Relaxed structures from a DFT study of these cases:
- the reaction Sn(hfac)2* + F* + Hhfac(g) → Sn(hfac)3* + HF(g) at a top Sn atom (originally bonded to 5 O and 1 F) on fluorinated rutile SnO2(110), with 9.3 F per nm²
- the reaction Sn(hfac)3* + F* → Sn vacancy + SnF(hfac)3(g) at a top Sn atom (originally bonded to 5 O and 1 F) on fluorinated rutile SnO2(110), with 9.3 F per nm²
- the reaction Sn* + 4 F* → Sn vacancy + SnF4(g) at a top Sn atom (originally bonded to 5 O and 1 F) on fluorinated rutile SnO2(110), with 9.3 F per nm²
- the reaction Sn* + 4 F* + 3 Hhfac(g) → Sn vacancy + SnF(hfac)3(g) + 3 HF(g) at a top Sn atom (originally bonded to 5 O and 1 F) on fluorinated rutile SnO2(110), with 9.3 F per nm²
- a top Sn atom (originally bonded to 5 O and 1 F) carrying 2 hfac (the surface has 2 F fewer) on fluorinated rutile SnO2(110), with 9.3 F per nm²
- a top Sn atom (originally bonded to 5 O and 1 F) carrying 3 hfac (the surface has 3 F fewer) on fluorinated rutile SnO2(110), with 9.3 F per nm²

They can include metastable forms and reference structures, such as a clean host or a free molecule. Learned potentials proposed many of the starting structures, and made any amorphous part.

A slab (C15F39H3O90Sn48), relaxed in r2SCAN+rVV10 with the first 78 atoms held:
195
Lattice="11.7086 0 0 4.0184 10.9974 0 0 0 35" pbc="T T F"
F 2.622 1.834 6.001
F 5.241 3.667 6.001
F 7.865 5.499 6.001
F 10.487 7.33 6.001
F 13.108 9.16 6
F 4.019 10.996 6
F 7.162 0.92 6.77
F 9.783 2.751 6.77
F 12.404 4.586 6.769
F 3.317 6.419 6.77
F 5.939 8.251 6.77
F 8.559 10.085 6.769
Sn 11.705 0.003 7.896
Sn 2.618 1.837 7.897
Sn 5.239 3.67 7.898
Sn 7.86 5.502 7.898
Sn 10.481 7.336 7.897
Sn 13.102 9.168 7.897
O 9.626 0.187 8.003
O 4.697 1.655 8.011
O 12.247 2.02 8.004
O 7.318 3.487 8.01
O 3.159 3.853 8.006
O 9.939 5.321 8.011
O 5.781 5.686 8.006
O 12.56 7.154 8.012
O 8.402 7.519 8.005
O 3.473 8.987 8.01
O 11.023 9.352 8.005
O 6.094 10.82 8.011
Sn 5.851 0.004 8.1
Sn 8.472 1.837 8.101
Sn 11.093 3.67 8.098
Sn 13.714 5.503 8.1
Sn 4.627 7.336 8.1
Sn 7.248 9.169 8.099
O 7.161 0.921 9.353
O 9.782 2.755 9.352
O 12.402 4.587 9.352
O 3.316 6.42 9.352
O 5.937 8.254 9.352
O 8.558 10.087 9.352
O 11.704 0.006 9.982
O 2.617 1.838 9.983
O 5.239 3.671 9.983
O 7.86 5.503 9.983
O 10.481 7.336 9.983
O 13.102 9.17 9.983
Sn 1.308 0.92 11.277
Sn 3.929 2.753 11.277
Sn 6.55 4.586 11.278
Sn 9.171 6.419 11.278
Sn 11.792 8.252 11.277
Sn 14.413 10.085 11.277
O 9.217 0.772 11.363
Sn 7.162 0.921 11.416
O 5.106 1.071 11.364
O 11.839 2.604 11.364
Sn 9.783 2.753 11.415
O 7.727 2.903 11.363
O 2.751 4.437 11.364
Sn 12.404 4.586 11.414
O 10.348 4.736 11.364
O 5.373 6.27 11.362
Sn 3.317 6.42 11.415
O 12.969 6.569 11.362
O 7.994 8.103 11.363
Sn 5.938 8.252 11.415
O 3.882 8.402 11.363
O 10.614 9.936 11.362
Sn 8.559 10.085 11.415
O 6.503 10.235 11.362
O 11.706 0.004 12.594
O 2.618 1.837 12.595
O 5.239 3.671 12.595
O 7.86 5.504 12.595
O 10.482 7.336 12.595
O 13.102 9.169 12.594
O 7.17 0.924 13.404
O 5.937 8.248 13.435
O 8.6 10.111 13.444
O 9.765 2.738 13.459
O 12.401 4.581 13.464
O 3.297 6.401 13.458
Sn 2.612 1.845 14.638
Sn 7.855 5.513 14.637
Sn 10.489 7.326 14.642
Sn 4.022 10.99 14.64
O 9.676 0.139 14.708
O 4.653 1.697 14.694
O 12.267 1.977 14.71
O 7.292 3.55 14.704
Sn 5.245 3.661 14.657
O 3.18 3.827 14.721
O 9.908 5.353 14.701
O 5.793 5.662 14.697
O 12.546 7.179 14.715
Sn 4.612 7.324 14.725
O 8.429 7.497 14.673
O 3.456 9.002 14.688
Sn 7.277 9.189 14.678
Sn 13.099 9.175 14.66
O 11.05 9.294 14.702
O 6.082 10.85 14.666
Sn 5.905 0.041 14.779
Sn 8.434 1.809 14.797
Sn 11.074 3.656 14.759
Sn 13.702 5.493 14.8
O 7.153 0.924 16.022
O 9.762 2.748 16.049
O 5.963 8.272 15.985
O 8.552 10.091 16.028
O 12.379 4.572 16.083
O 3.336 6.432 16.092
O 2.605 1.811 16.721
O 5.23 3.695 16.745
O 7.825 5.603 16.717
O 10.466 7.313 16.724
O 13.138 9.135 16.748
O 4.101 10.914 16.72
Sn 1.294 0.932 17.984
Sn 3.93 2.724 17.991
Sn 6.592 4.575 17.989
Sn 9.182 6.402 17.993
Sn 5.975 8.274 17.963
Sn 11.773 8.264 17.996
Sn 14.414 10.116 18.008
Sn 8.676 10.169 18.035
O 11.792 2.559 18.099
Sn 9.667 2.666 18.092
O 2.758 4.395 18.079
O 10.289 4.702 18.123
O 12.94 6.583 18.087
Sn 12.365 4.558 18.167
O 5.439 6.299 18.151
Sn 3.309 6.409 18.164
O 8.005 8.126 18.23
O 3.937 8.447 18.167
O 6.532 10.231 18.24
O 9.406 0.737 18.324
O 4.867 1.073 18.448
O 7.77 3.096 18.365
O 10.54 9.723 18.386
F 2.451 1.933 19.349
F 5.18 3.776 19.313
F 10.524 7.149 19.347
F 13.165 9.078 19.334
F 7.84 5.673 19.361
F 4.17 10.944 19.359
F 12.375 4.558 20.096
F 3.358 6.423 20.078
F 9.846 2.711 20.266
F 8.639 10.057 20.589
O 7.505 0.699 21.086
F 3.579 9.059 21.213
F 10.594 9.299 21.207
C 6.272 0.657 21.358
C 9.702 10.232 21.45
O 7.197 3.312 21.552
F 5.55 5.324 21.584
O 9.83 0.157 21.674
C 5.443 1.72 21.674
C 5.983 2.997 21.717
F 3.825 4.003 21.653
H 4.391 1.564 21.865
Sn 8.915 2.127 21.906
F 9.229 6.693 21.867
F 13.566 7.954 21.953
C 5.076 4.187 22.075
F 1.95 1.776 22.223
C 14.441 8.924 22.223
C 13.687 10.241 22.508
O 9.221 4.11 22.625
C 10.293 4.772 22.746
F 9.199 10.036 22.676
C 10.042 6.284 22.843
F 11.177 6.986 22.777
O 10.844 2.016 22.866
C 11.578 4.272 22.886
C 11.74 2.901 22.993
H 12.424 4.936 22.956
C 1.406 2.309 23.33
F 3.43 8.56 23.314
F 5.048 4.293 23.421
O 8.148 1.539 23.716
C 12.902 10.247 23.68
F 2.248 3.224 23.814
F 9.452 6.561 24.017
C 8.21 0.339 24.175
F 1.284 1.333 24.235
H 12.849 9.327 24.244
F 6.104 0.48 25.203
C 7.387 0.201 25.462
F 11.469 9.967 25.978
F 7.826 1.065 26.382

A slab (C15F39H3O90Sn48), relaxed in r2SCAN+rVV10 with the first 78 atoms held:
195
Lattice="11.7086 0 0 4.0184 10.9974 0 0 0 35" pbc="T T F"
F 2.622 1.834 6.001
F 5.241 3.667 6.001
F 7.865 5.499 6.001
F 10.487 7.33 6.001
F 13.108 9.16 6
F 4.019 10.996 6
F 7.162 0.92 6.77
F 9.783 2.751 6.77
F 12.404 4.586 6.769
F 3.317 6.419 6.77
F 5.939 8.251 6.77
F 8.559 10.085 6.769
Sn 11.705 0.003 7.896
Sn 2.618 1.837 7.897
Sn 5.239 3.67 7.898
Sn 7.86 5.502 7.898
Sn 10.481 7.336 7.897
Sn 13.102 9.168 7.897
O 9.626 0.187 8.003
O 4.697 1.655 8.011
O 12.247 2.02 8.004
O 7.318 3.487 8.01
O 3.159 3.853 8.006
O 9.939 5.321 8.011
O 5.781 5.686 8.006
O 12.56 7.154 8.012
O 8.402 7.519 8.005
O 3.473 8.987 8.01
O 11.023 9.352 8.005
O 6.094 10.82 8.011
Sn 5.851 0.004 8.1
Sn 8.472 1.837 8.101
Sn 11.093 3.67 8.098
Sn 13.714 5.503 8.1
Sn 4.627 7.336 8.1
Sn 7.248 9.169 8.099
O 7.161 0.921 9.353
O 9.782 2.755 9.352
O 12.402 4.587 9.352
O 3.316 6.42 9.352
O 5.937 8.254 9.352
O 8.558 10.087 9.352
O 11.704 0.006 9.982
O 2.617 1.838 9.983
O 5.239 3.671 9.983
O 7.86 5.503 9.983
O 10.481 7.336 9.983
O 13.102 9.17 9.983
Sn 1.308 0.92 11.277
Sn 3.929 2.753 11.277
Sn 6.55 4.586 11.278
Sn 9.171 6.419 11.278
Sn 11.792 8.252 11.277
Sn 14.413 10.085 11.277
O 9.217 0.772 11.363
Sn 7.162 0.921 11.416
O 5.106 1.071 11.364
O 11.839 2.604 11.364
Sn 9.783 2.753 11.415
O 7.727 2.903 11.363
O 2.751 4.437 11.364
Sn 12.404 4.586 11.414
O 10.348 4.736 11.364
O 5.373 6.27 11.362
Sn 3.317 6.42 11.415
O 12.969 6.569 11.362
O 7.994 8.103 11.363
Sn 5.938 8.252 11.415
O 3.882 8.402 11.363
O 10.614 9.936 11.362
Sn 8.559 10.085 11.415
O 6.503 10.235 11.362
O 11.706 0.004 12.594
O 2.618 1.837 12.595
O 5.239 3.671 12.595
O 7.86 5.504 12.595
O 10.482 7.336 12.595
O 13.102 9.169 12.594
O 7.161 0.921 13.394
O 8.569 10.092 13.447
O 9.766 2.743 13.461
O 12.408 4.59 13.454
O 3.324 6.425 13.46
O 5.935 8.25 13.455
Sn 11.695 0 14.645
Sn 2.614 1.848 14.628
Sn 7.853 5.496 14.64
Sn 10.492 7.329 14.625
O 9.662 0.153 14.658
O 4.656 1.697 14.678
O 12.261 1.985 14.698
O 7.299 3.533 14.661
Sn 5.253 3.66 14.66
Sn 11.081 3.662 14.74
O 3.193 3.832 14.719
O 9.911 5.345 14.695
O 5.803 5.654 14.716
O 12.556 7.194 14.72
O 8.425 7.474 14.726
O 3.45 9.017 14.721
Sn 7.253 9.173 14.736
Sn 13.099 9.187 14.664
O 11.05 9.298 14.682
O 6.057 10.855 14.726
Sn 5.899 0.038 14.758
Sn 8.425 1.804 14.768
Sn 2.014 5.509 14.774
Sn 4.633 7.339 14.786
O 7.163 0.921 16.01
O 12.386 4.58 16.05
O 8.578 10.101 15.995
O 9.755 2.726 16.057
O 3.331 6.421 16.079
O 5.957 8.27 16.071
O 2.6 1.861 16.687
O 7.88 5.406 16.741
O 10.505 7.303 16.683
O 11.609 0.061 16.753
O 5.324 3.616 16.759
O 13.083 9.276 16.77
Sn 1.321 0.918 17.929
Sn 9.171 6.439 17.918
Sn 3.939 2.726 17.974
O 2.772 4.402 18.042
O 12.965 6.614 18.022
Sn 11.772 8.266 17.972
Sn 8.658 10.161 17.986
O 11.842 2.586 18.081
Sn 9.792 2.754 18.062
Sn 6.593 4.539 18.071
Sn 12.414 4.61 18.111
O 10.311 4.737 18.07
O 5.439 6.249 18.071
O 8.054 8.135 18.077
O 3.878 8.462 18.091
Sn 14.384 10.134 18.098
O 6.551 10.28 18.08
Sn 3.347 6.428 18.154
Sn 5.966 8.272 18.159
O 4.897 1.067 18.38
O 10.52 9.709 18.389
O 9.312 0.844 18.639
O 7.841 2.986 18.634
F 2.483 1.905 19.292
F 5.147 3.815 19.306
F 7.868 5.681 19.315
F 10.528 7.125 19.288
F 13.161 9.049 19.333
F 4.18 10.948 19.318
F 12.293 4.672 20.03
F 3.316 6.362 20.06
F 6.065 8.331 20.073
Sn 8.157 1.587 20.434
O 9.975 2.746 20.393
O 6.084 1.898 20.746
O 11.526 10.574 20.748
O 9.899 0.27 21.144
F 12.461 2.241 21.133
O 7.625 3.783 21.165
F 3.487 8.872 21.186
C 5.268 1.212 21.418
F 3.752 3.062 21.36
C 10.413 3.41 21.433
C 10.522 10.156 21.387
F 11.724 8.102 21.517
F 9.554 8.009 21.664
C 9.367 10.854 21.707
C 8.309 4.476 21.928
F 6.992 6.435 21.923
C 11.751 2.931 22.006
C 10.644 8.73 21.96
C 4.135 2.02 22.084
C 9.699 4.322 22.152
C 3.571 9.69 22.23
F 4.717 10.378 22.151
C 14.089 10.67 22.228
F 3.073 1.245 22.329
H 8.595 10.377 22.293
F 12.478 3.911 22.526
O 8.035 1.673 22.575
C 7.521 5.526 22.739
F 11.442 2.085 23.031
H 10.178 4.841 22.968
F 4.599 2.475 23.258
F 10.725 8.804 23.303
F 3.605 8.952 23.346
F 6.535 4.922 23.406
C 13.354 10.849 23.406
C 8.407 0.864 23.488
F 8.304 6.158 23.628
H 13.58 10.258 24.277
F 6.405 0.775 24.72
C 7.695 1.133 24.82
F 7.744 2.435 25.116
F 8.235 0.45 25.833

A slab (C15F39H3O90Sn48), relaxed in r2SCAN+rVV10 with the first 78 atoms held:
195
Lattice="11.7086 0 0 4.0184 10.9974 0 0 0 35" pbc="T T F"
F 2.622 1.834 6.001
F 5.241 3.667 6.001
F 7.865 5.499 6.001
F 10.487 7.33 6.001
F 13.108 9.16 6
F 4.019 10.996 6
F 7.162 0.92 6.77
F 9.783 2.751 6.77
F 12.404 4.586 6.769
F 3.317 6.419 6.77
F 5.939 8.251 6.77
F 8.559 10.085 6.769
Sn 11.705 0.003 7.896
Sn 2.618 1.837 7.897
Sn 5.239 3.67 7.898
Sn 7.86 5.502 7.898
Sn 10.481 7.336 7.897
Sn 13.102 9.168 7.897
O 9.626 0.187 8.003
O 4.697 1.655 8.011
O 12.247 2.02 8.004
O 7.318 3.487 8.01
O 3.159 3.853 8.006
O 9.939 5.321 8.011
O 5.781 5.686 8.006
O 12.56 7.154 8.012
O 8.402 7.519 8.005
O 3.473 8.987 8.01
O 11.023 9.352 8.005
O 6.094 10.82 8.011
Sn 5.851 0.004 8.1
Sn 8.472 1.837 8.101
Sn 11.093 3.67 8.098
Sn 13.714 5.503 8.1
Sn 4.627 7.336 8.1
Sn 7.248 9.169 8.099
O 7.161 0.921 9.353
O 9.782 2.755 9.352
O 12.402 4.587 9.352
O 3.316 6.42 9.352
O 5.937 8.254 9.352
O 8.558 10.087 9.352
O 11.704 0.006 9.982
O 2.617 1.838 9.983
O 5.239 3.671 9.983
O 7.86 5.503 9.983
O 10.481 7.336 9.983
O 13.102 9.17 9.983
Sn 1.308 0.92 11.277
Sn 3.929 2.753 11.277
Sn 6.55 4.586 11.278
Sn 9.171 6.419 11.278
Sn 11.792 8.252 11.277
Sn 14.413 10.085 11.277
O 9.217 0.772 11.363
Sn 7.162 0.921 11.416
O 5.106 1.071 11.364
O 11.839 2.604 11.364
Sn 9.783 2.753 11.415
O 7.727 2.903 11.363
O 2.751 4.437 11.364
Sn 12.404 4.586 11.414
O 10.348 4.736 11.364
O 5.373 6.27 11.362
Sn 3.317 6.42 11.415
O 12.969 6.569 11.362
O 7.994 8.103 11.363
Sn 5.938 8.252 11.415
O 3.882 8.402 11.363
O 10.614 9.936 11.362
Sn 8.559 10.085 11.415
O 6.503 10.235 11.362
O 11.706 0.004 12.594
O 2.618 1.837 12.595
O 5.239 3.671 12.595
O 7.86 5.504 12.595
O 10.482 7.336 12.595
O 13.102 9.169 12.594
O 7.17 0.924 13.404
O 5.936 8.247 13.435
O 8.6 10.111 13.444
O 9.764 2.738 13.459
O 12.401 4.581 13.464
O 3.297 6.401 13.458
Sn 2.612 1.844 14.638
Sn 7.855 5.513 14.637
Sn 10.489 7.326 14.641
Sn 4.022 10.99 14.64
O 9.676 0.139 14.708
O 4.652 1.697 14.695
O 12.267 1.977 14.711
O 7.292 3.55 14.705
Sn 5.245 3.661 14.657
O 3.18 3.827 14.722
O 9.908 5.352 14.701
O 5.793 5.662 14.698
O 12.546 7.179 14.716
Sn 4.612 7.324 14.725
O 8.429 7.497 14.673
O 3.456 9.002 14.689
Sn 7.277 9.188 14.678
Sn 13.099 9.175 14.659
O 11.05 9.294 14.703
O 6.082 10.849 14.667
Sn 5.905 0.041 14.779
Sn 8.433 1.809 14.797
Sn 11.074 3.655 14.759
Sn 13.702 5.493 14.8
O 7.154 0.923 16.022
O 9.762 2.747 16.049
O 5.963 8.272 15.985
O 8.551 10.092 16.027
O 12.379 4.572 16.083
O 3.336 6.432 16.092
O 2.604 1.81 16.721
O 5.23 3.694 16.745
O 7.825 5.604 16.717
O 10.466 7.313 16.724
O 13.137 9.136 16.748
O 4.1 10.915 16.721
Sn 1.294 0.931 17.985
Sn 3.93 2.723 17.99
Sn 6.592 4.575 17.988
Sn 9.181 6.402 17.993
Sn 5.975 8.274 17.963
Sn 11.772 8.264 17.994
Sn 14.415 10.116 18.008
Sn 8.675 10.169 18.033
O 11.793 2.559 18.101
Sn 9.667 2.666 18.092
O 2.758 4.395 18.08
O 10.289 4.702 18.123
O 12.94 6.583 18.088
Sn 12.366 4.558 18.168
O 5.438 6.299 18.152
Sn 3.309 6.409 18.164
O 8.005 8.126 18.231
O 3.936 8.447 18.168
O 6.532 10.231 18.241
O 9.408 0.738 18.329
O 4.866 1.072 18.449
O 7.77 3.095 18.362
O 10.539 9.723 18.384
F 2.451 1.932 19.349
F 5.181 3.775 19.312
F 10.523 7.149 19.348
F 13.163 9.08 19.333
F 7.84 5.672 19.361
F 4.17 10.941 19.361
F 12.377 4.558 20.097
F 3.355 6.425 20.079
F 9.847 2.719 20.266
F 8.644 10.054 20.604
O 7.509 0.714 21.068
F 3.545 9.049 21.231
F 10.61 9.305 21.195
C 6.279 0.663 21.348
C 9.717 10.235 21.449
O 7.191 3.321 21.542
F 3.819 4 21.64
F 5.54 5.327 21.584
O 9.825 0.165 21.691
C 5.445 1.721 21.67
C 5.979 3.001 21.711
H 4.395 1.56 21.865
Sn 8.912 2.14 21.904
F 9.228 6.718 21.875
F 13.514 7.951 21.939
C 5.067 4.187 22.07
F 1.946 1.81 22.209
C 14.389 8.916 22.225
C 13.638 10.238 22.501
O 9.207 4.121 22.625
F 9.234 10.038 22.683
C 10.274 4.789 22.754
O 10.84 2.038 22.863
C 11.563 4.297 22.885
C 10.006 6.297 22.872
F 11.136 7.012 22.863
C 11.733 2.926 22.987
H 12.406 4.965 22.956
C 1.403 2.34 23.318
F 3.356 8.548 23.329
F 5.031 4.288 23.415
C 12.807 10.237 23.644
O 8.137 1.553 23.71
F 2.241 3.258 23.801
F 9.37 6.542 24.028
C 8.137 0.342 24.142
F 1.288 1.363 24.223
H 12.703 9.306 24.181
F 6.051 0.675 25.167
C 7.28 0.207 25.406
F 11.193 9.938 25.815
F 7.815 0.926 26.399

A slab (C15F39H3O90Sn48), relaxed in r2SCAN+rVV10 with the first 78 atoms held:
195
Lattice="11.7086 0 0 4.0184 10.9974 0 0 0 35" pbc="T T F"
F 2.622 1.834 6.001
F 5.241 3.667 6.001
F 7.865 5.499 6.001
F 10.487 7.33 6.001
F 13.108 9.16 6
F 4.019 10.996 6
F 7.162 0.92 6.77
F 9.783 2.751 6.77
F 12.404 4.586 6.769
F 3.317 6.419 6.77
F 5.939 8.251 6.77
F 8.559 10.085 6.769
Sn 11.705 0.003 7.896
Sn 2.618 1.837 7.897
Sn 5.239 3.67 7.898
Sn 7.86 5.502 7.898
Sn 10.481 7.336 7.897
Sn 13.102 9.168 7.897
O 9.626 0.187 8.003
O 4.697 1.655 8.011
O 12.247 2.02 8.004
O 7.318 3.487 8.01
O 3.159 3.853 8.006
O 9.939 5.321 8.011
O 5.781 5.686 8.006
O 12.56 7.154 8.012
O 8.402 7.519 8.005
O 3.473 8.987 8.01
O 11.023 9.352 8.005
O 6.094 10.82 8.011
Sn 5.851 0.004 8.1
Sn 8.472 1.837 8.101
Sn 11.093 3.67 8.098
Sn 13.714 5.503 8.1
Sn 4.627 7.336 8.1
Sn 7.248 9.169 8.099
O 7.161 0.921 9.353
O 9.782 2.755 9.352
O 12.402 4.587 9.352
O 3.316 6.42 9.352
O 5.937 8.254 9.352
O 8.558 10.087 9.352
O 11.704 0.006 9.982
O 2.617 1.838 9.983
O 5.239 3.671 9.983
O 7.86 5.503 9.983
O 10.481 7.336 9.983
O 13.102 9.17 9.983
Sn 1.308 0.92 11.277
Sn 3.929 2.753 11.277
Sn 6.55 4.586 11.278
Sn 9.171 6.419 11.278
Sn 11.792 8.252 11.277
Sn 14.413 10.085 11.277
O 9.217 0.772 11.363
Sn 7.162 0.921 11.416
O 5.106 1.071 11.364
O 11.839 2.604 11.364
Sn 9.783 2.753 11.415
O 7.727 2.903 11.363
O 2.751 4.437 11.364
Sn 12.404 4.586 11.414
O 10.348 4.736 11.364
O 5.373 6.27 11.362
Sn 3.317 6.42 11.415
O 12.969 6.569 11.362
O 7.994 8.103 11.363
Sn 5.938 8.252 11.415
O 3.882 8.402 11.363
O 10.614 9.936 11.362
Sn 8.559 10.085 11.415
O 6.503 10.235 11.362
O 11.706 0.004 12.594
O 2.618 1.837 12.595
O 5.239 3.671 12.595
O 7.86 5.504 12.595
O 10.482 7.336 12.595
O 13.102 9.169 12.594
O 7.151 0.937 13.403
O 5.931 8.263 13.436
O 8.584 10.126 13.447
O 9.756 2.754 13.461
O 12.393 4.597 13.459
O 3.291 6.418 13.454
Sn 2.612 1.845 14.635
Sn 7.849 5.523 14.632
Sn 10.489 7.329 14.632
Sn 11.689 0.005 14.654
O 9.66 0.152 14.656
O 4.654 1.699 14.702
O 12.266 1.978 14.699
O 7.291 3.557 14.712
Sn 5.24 3.668 14.654
O 3.177 3.83 14.699
O 9.905 5.349 14.713
O 5.788 5.667 14.675
Sn 4.612 7.333 14.721
O 8.428 7.504 14.653
O 3.45 9.014 14.714
Sn 7.272 9.194 14.688
Sn 13.097 9.195 14.675
O 11.05 9.3 14.69
O 6.057 10.849 14.72
Sn 5.901 0.041 14.787
Sn 8.42 1.819 14.784
Sn 11.075 3.656 14.757
Sn 13.706 5.501 14.79
O 12.553 7.199 14.751
O 7.178 0.899 16.024
O 5.958 8.268 15.989
O 8.557 10.085 16.031
O 9.802 2.66 16.052
O 12.393 4.564 16.056
O 3.348 6.433 16.08
O 2.605 1.818 16.708
O 5.215 3.709 16.733
O 7.801 5.634 16.7
O 10.444 7.35 16.696
O 11.636 0 16.781
O 13.118 9.277 16.799
Sn 1.294 0.937 17.961
Sn 3.932 2.729 17.988
O 2.762 4.397 18.046
Sn 6.594 4.566 17.969
O 10.309 4.744 17.996
Sn 9.174 6.42 17.963
O 12.949 6.598 18
Sn 5.966 8.272 17.97
Sn 11.763 8.265 17.967
Sn 8.667 10.169 18.045
O 11.807 2.574 18.06
Sn 9.701 2.736 18.084
Sn 12.378 4.579 18.132
Sn 3.312 6.407 18.149
O 7.772 3.047 18.16
O 5.439 6.298 18.157
O 7.992 8.125 18.236
O 3.926 8.452 18.173
Sn 14.396 10.128 18.167
O 6.523 10.236 18.177
O 4.865 1.076 18.426
O 10.529 9.712 18.388
O 9.535 0.818 18.916
F 2.439 1.955 19.325
F 5.207 3.755 19.305
F 7.875 5.614 19.32
F 10.534 7.129 19.308
F 13.146 8.969 19.342
F 4.264 10.897 19.378
F 12.377 4.634 20.048
F 9.984 2.992 20.096
F 3.319 6.348 20.057
F 8.505 9.962 20.495
O 7.506 0.086 20.791
O 7.639 2.767 21.016
Sn 9.235 1.372 21.142
F 4.271 8.678 21.068
C 6.358 0.278 21.274
F 10.218 8.9 21.343
O 13.968 10.312 21.307
C 6.496 2.649 21.538
F 6.394 5.026 21.46
C 9.523 10.007 21.456
F 2.069 0.566 21.66
C 5.787 1.469 21.696
O 11.242 1.286 21.819
F 4.58 3.988 22.028
F 9.653 6.003 22.038
H 4.801 1.481 22.135
C 5.912 3.96 22.095
C 12.083 2.127 22.289
C 3.704 8.683 22.275
C 14.358 9.802 22.388
O 9.527 3.293 22.529
F 3.15 7.495 22.513
C 1.708 1.447 22.602
C 11.886 3.437 22.637
F 8.885 10.012 22.622
C 10.573 3.941 22.693
F 2.706 2.32 22.763
H 12.725 4.06 22.898
C 10.351 5.427 23.027
O 8.547 0.974 23.107
F 11.498 6.104 23.173
F 4.675 8.876 23.182
F 6.265 4.05 23.389
C 13.936 10.112 23.683
F 1.573 0.761 23.754
C 9.026 0.14 23.933
F 9.647 5.555 24.159
H 14.317 9.531 24.508
F 7.178 0.358 25.37
C 8.516 0.382 25.359
F 8.917 1.584 25.786
F 12.977 10.459 26.221
